Relaxed surfaces of SrGe2Mn2Ga2Co2 (P4mm)

Miller indices refer to the conventional cell with roughly a = 4.1 Å, c = 8.8 Å. A slab's termination, or an adsorbate's site, needn't be the most stable one. Unless it was free, the lattice is the bulk crystal's, which may come from another functional.

A (001) slab (8 Co, 8 Ga, 8 Ge, 8 Mn and 4 Sr atoms), relaxed in r2SCAN with the first 18 atoms held:
36
Lattice="5.785 0 0 0 5.785 0 0 0 32.954" pbc="T T F"
Ga 2.892 0 12.335
Ga 0 2.892 12.335
Ga 0 0 12.421
Ga 2.892 2.892 12.421
Co 1.446 1.446 13.813
Co 4.339 1.446 13.813
Co 1.446 4.339 13.813
Co 4.339 4.339 13.813
Ge 2.892 0 15.072
Ge 0 2.892 15.072
Sr 0 0 16.477
Sr 2.892 2.892 16.477
Ge 2.892 0 17.91
Ge 0 2.892 17.91
Mn 1.446 1.446 19.409
Mn 4.339 1.446 19.409
Mn 1.446 4.339 19.409
Mn 4.339 4.339 19.409
Sr 0 0 7.969
Ge 2.892 0 9.133
Ge 0 2.892 9.133
Mn 1.466 1.466 10.65
Mn 4.319 1.466 10.65
Mn 1.466 4.319 10.65
Mn 4.319 4.319 10.65
Ga 2.892 0 21.116
Ga 0 2.892 21.116
Ga 0 0 21.169
Ga 2.892 2.892 21.219
Co 1.425 1.425 22.576
Co 4.36 1.425 22.577
Co 1.425 4.36 22.577
Co 4.36 4.36 22.576
Ge 2.892 0 23.845
Ge 0 2.892 23.845
Sr 2.892 2.892 24.971

A (001) slab (4 Co, 4 Ga, 4 Ge, 4 Mn and 2 Sr atoms), relaxed in r2SCAN with the first 7 atoms held:
18
Lattice="4.0906 0 0 0 4.0906 0 0 0 31.5214" pbc="T T F"
Co 2.045 0 12.38
Co 0 2.045 12.38
Ge 2.045 2.045 13.639
Sr 0 0 15.044
Ge 2.045 2.045 16.477
Mn 2.045 0 17.976
Mn 0 2.045 17.976
Ge 2.045 2.045 7.835
Mn 2.045 0 9.222
Mn 0 2.045 9.222
Ga 2.045 2.045 10.889
Ga 0 0 10.998
Ga 0 0 19.748
Ga 2.045 2.045 19.7
Co 2.045 0 21.138
Co 0 2.045 21.138
Ge 2.045 2.045 22.474
Sr 0 0 23.648
